Relaxed point defects in TiCoRh2 (P4/mmm)

Each is one defect in a periodic cell, named by the atoms that it adds and removes. Nearby atoms may have rearranged, and its site needn't be the most stable one. Unless it was free, the lattice is the bulk crystal's, which may come from another functional.

One Ti vacancy (Co16Rh32Ti15, net moment 40 μB), relaxed in r2SCAN:
63
Lattice="0 -7.8511 7.0241 -7.8511 0 7.0241 -15.7022 -15.7022 14.0483" pbc="T T T"
Ti -3.926 -3.926 3.512
Ti 0 -3.926 3.512
Co -1.965 -1.965 3.513
Ti -3.926 0 3.512
Rh -3.926 -5.883 5.276
Rh -5.883 -3.926 5.276
Ti -7.851 -7.851 7.024
Ti -3.883 -7.851 7.024
Co -5.887 -5.887 7.024
Co -1.922 -5.929 7.024
Ti -7.851 -3.883 7.024
Ti -3.926 -3.926 7.024
Co -5.929 -1.922 7.024
Rh -5.888 -7.851 8.772
Rh -7.851 -5.888 8.772
Rh -3.926 -5.883 8.773
Rh -5.883 -3.926 8.773
Ti -11.777 -11.777 10.536
Ti -7.851 -11.777 10.536
Co -9.816 -9.816 10.536
Co -5.887 -9.816 10.536
Ti -11.777 -7.851 10.536
Ti -7.851 -7.851 10.517
Co -9.816 -5.887 10.536
Rh -11.777 -13.734 12.3
Rh -7.851 -13.739 12.301
Rh -13.734 -11.777 12.3
Rh -9.82 -11.777 12.3
Rh -11.777 -9.82 12.3
Rh -7.851 -9.783 12.303
Rh -13.739 -7.851 12.301
Rh -9.783 -7.851 12.303
Rh -5.919 -7.851 12.303
Rh -7.851 -5.919 12.303
Ti -11.819 -15.702 14.048
Co -13.78 -13.78 14.048
Co -9.815 -13.738 14.048
Ti -15.702 -11.819 14.048
Ti -11.777 -11.777 14.048
Co -13.738 -9.815 14.048
Co -9.774 -9.774 14.048
Rh -15.702 -17.634 15.793
Rh -17.634 -15.702 15.793
Rh -13.77 -15.702 15.793
Rh -9.815 -15.702 15.796
Rh -15.702 -13.77 15.793
Rh -11.777 -13.734 15.797
Rh -13.734 -11.777 15.797
Rh -9.82 -11.777 15.797
Rh -15.702 -9.815 15.796
Rh -11.777 -9.82 15.797
Co -13.738 -17.667 17.561
Ti -15.702 -15.702 17.579
Co -17.667 -13.738 17.561
Co -13.738 -13.738 17.561
Rh -17.671 -19.628 19.324
Rh -19.628 -17.671 19.324
Rh -15.702 -17.666 19.325
Rh -17.666 -15.702 19.325
Co -17.667 -17.667 21.072
Rh -17.671 -19.628 22.821
Rh -19.628 -17.671 22.821
Co -21.589 -21.589 24.584
